Relaxed crystal structures

Ni40B16S (P1), no spin, relaxed in r2SCAN:
{"group": "P1", "cell": {"a": 7.432, "b": 9.138, "c": 10.23, "alpha": 89.62, "beta": 53.96, "gamma": 72.12}, "sites": [["Ni", "1a", 0, 0.042, 0.125], ["Ni", "1a", 0.009, 0.5531, 0.1317], ["Ni", "1a", 0.0069, 0.0527, 0.6322], ["Ni", "1a", 0.0046, 0.5551, 0.6338], ["Ni", "1a", 0.0066, 0.4746, 0.3849], ["Ni", "1a", 0.004, 0.9702, 0.3848], ["Ni", "1a", 0.009, 0.4691, 0.8798], ["Ni", "1a", 0.0089, 0.973, 0.8816], ["Ni", "1a", 0.2106, 0.1676, 0.3794], ["Ni", "1a", 0.1957, 0.6573, 0.3755], ["Ni", "1a", 0.1887, 0.1664, 0.88], ["Ni", "1a", 0.2094, 0.646, 0.8711], ["Ni", "1a", 0.8203, 0.369, 0.1391], ["Ni", "1a", 0.8525, 0.8343, 0.1247], ["Ni", "1a", 0.8237, 0.3625, 0.6348], ["Ni", "1a", 0.8267, 0.8616, 0.6326], ["Ni", "1a", 0.1967, 0.2892, 0.1247], ["Ni", "1a", 0.2021, 0.7618, 0.1236], ["Ni", "1a", 0.193, 0.2747, 0.6282], ["Ni", "1a", 0.1894, 0.7718, 0.6332], ["Ni", "1a", 0.8255, 0.261, 0.3879], ["Ni", "1a", 0.8259, 0.7531, 0.3848], ["Ni", "1a", 0.8266, 0.2546, 0.8821], ["Ni", "1a", 0.8251, 0.7493, 0.8862], ["Ni", "1a", 0.439, 0.4568, 0.4506], ["Ni", "1a", 0.4407, 0.9351, 0.454], ["Ni", "1a", 0.4493, 0.4409, 0.9418], ["Ni", "1a", 0.4532, 0.9349, 0.933], ["Ni", "1a", 0.5803, 0.0875, 0.0575], ["Ni", "1a", 0.5726, 0.5784, 0.0639], ["Ni", "1a", 0.5702, 0.0826, 0.5678], ["Ni", "1a", 0.5713, 0.5858, 0.5694], ["Ni", "1a", 0.4476, 0.3652, 0.1971], ["Ni", "1a", 0.451, 0.8592, 0.1991], ["Ni", "1a", 0.4487, 0.3622, 0.6906], ["Ni", "1a", 0.444, 0.8653, 0.6964], ["Ni", "1a", 0.575, 0.1868, 0.3335], ["Ni", "1a", 0.5691, 0.6605, 0.3193], ["Ni", "1a", 0.5709, 0.16, 0.817], ["Ni", "1a", 0.5727, 0.6576, 0.8149], ["S", "1a", 0.2227, 0.0677, 0.1812], ["B", "1a", 0.2354, 0.5537, 0.1826], ["B", "1a", 0.2272, 0.0643, 0.6893], ["B", "1a", 0.2271, 0.5606, 0.6874], ["B", "1a", 0.783, 0.4715, 0.3312], ["B", "1a", 0.7689, 0.9646, 0.3305], ["B", "1a", 0.7851, 0.4642, 0.8259], ["B", "1a", 0.7945, 0.9586, 0.8215], ["B", "1a", 0.2311, 0.3665, 0.4386], ["B", "1a", 0.2192, 0.8487, 0.4436], ["B", "1a", 0.2364, 0.3577, 0.9286], ["B", "1a", 0.2318, 0.8423, 0.931], ["B", "1a", 0.7897, 0.1795, 0.0741], ["B", "1a", 0.7804, 0.6582, 0.0783], ["B", "1a", 0.781, 0.1719, 0.5809], ["B", "1a", 0.7838, 0.6729, 0.5785], ["B", "1a", 0.5564, 0.0124, 0.2502]]}

Ni40B16P (P1), no spin, relaxed in r2SCAN:
{"group": "P1", "cell": {"a": 7.432, "b": 9.132, "c": 10.237, "alpha": 89.66, "beta": 53.91, "gamma": 72.1}, "sites": [["Ni", "1a", 0, 0.042, 0.125], ["Ni", "1a", 0.0109, 0.5547, 0.1319], ["Ni", "1a", 0.0096, 0.0513, 0.6329], ["Ni", "1a", 0.0083, 0.5542, 0.6335], ["Ni", "1a", 0.0099, 0.4739, 0.3851], ["Ni", "1a", 0.0054, 0.9692, 0.3874], ["Ni", "1a", 0.0125, 0.4686, 0.8798], ["Ni", "1a", 0.0106, 0.9721, 0.8816], ["Ni", "1a", 0.204, 0.1679, 0.3833], ["Ni", "1a", 0.1994, 0.6564, 0.3754], ["Ni", "1a", 0.1918, 0.1643, 0.8805], ["Ni", "1a", 0.2086, 0.6484, 0.8723], ["Ni", "1a", 0.825, 0.3682, 0.1384], ["Ni", "1a", 0.8475, 0.8374, 0.1285], ["Ni", "1a", 0.8243, 0.3635, 0.6359], ["Ni", "1a", 0.8302, 0.8595, 0.6332], ["Ni", "1a", 0.1991, 0.2911, 0.1266], ["Ni", "1a", 0.203, 0.7658, 0.1253], ["Ni", "1a", 0.1961, 0.2743, 0.6284], ["Ni", "1a", 0.1926, 0.7704, 0.6332], ["Ni", "1a", 0.8328, 0.2555, 0.384], ["Ni", "1a", 0.8294, 0.7517, 0.3851], ["Ni", "1a", 0.8292, 0.254, 0.8817], ["Ni", "1a", 0.8265, 0.7487, 0.8866], ["Ni", "1a", 0.4447, 0.4526, 0.4496], ["Ni", "1a", 0.4452, 0.9347, 0.4528], ["Ni", "1a", 0.4509, 0.4411, 0.9419], ["Ni", "1a", 0.4564, 0.9338, 0.9322], ["Ni", "1a", 0.5795, 0.0879, 0.058], ["Ni", "1a", 0.5757, 0.577, 0.0638], ["Ni", "1a", 0.572, 0.0828, 0.5684], ["Ni", "1a", 0.5742, 0.5845, 0.5691], ["Ni", "1a", 0.4507, 0.3651, 0.1968], ["Ni", "1a", 0.4506, 0.8555, 0.1982], ["Ni", "1a", 0.4519, 0.362, 0.6915], ["Ni", "1a", 0.4469, 0.8647, 0.6961], ["Ni", "1a", 0.5759, 0.181, 0.3308], ["Ni", "1a", 0.5726, 0.6589, 0.3199], ["Ni", "1a", 0.5728, 0.1593, 0.8172], ["Ni", "1a", 0.5745, 0.6569, 0.8154], ["P", "1a", 0.2232, 0.0664, 0.1815], ["B", "1a", 0.2372, 0.5551, 0.1828], ["B", "1a", 0.2293, 0.0638, 0.6893], ["B", "1a", 0.2318, 0.5589, 0.6865], ["B", "1a", 0.7882, 0.4685, 0.3306], ["B", "1a", 0.7766, 0.963, 0.3315], ["B", "1a", 0.7886, 0.4639, 0.8258], ["B", "1a", 0.7953, 0.9582, 0.8226], ["B", "1a", 0.2346, 0.3648, 0.4381], ["B", "1a", 0.2228, 0.8475, 0.4438], ["B", "1a", 0.2382, 0.3561, 0.9297], ["B", "1a", 0.2337, 0.8434, 0.9315], ["B", "1a", 0.7917, 0.1799, 0.0736], ["B", "1a", 0.7839, 0.6577, 0.0781], ["B", "1a", 0.785, 0.1716, 0.5804], ["B", "1a", 0.7858, 0.6718, 0.5792], ["B", "1a", 0.5437, 0.0116, 0.2511]]}

Ni5B2 (C2/c), relaxed in PBEsol:
{"group": "C2/c", "cell": {"a": 11.176, "b": 4.458, "c": 5.096, "beta": 97.51}, "sites": [["Ni", "4e", 0, 0.0849, 0.25], ["Ni", "8f", 0.093, 0.3883, 0.927], ["Ni", "8f", 0.2186, 0.0806, 0.3137], ["B", "8f", 0.1116, 0.2029, 0.5803]]}
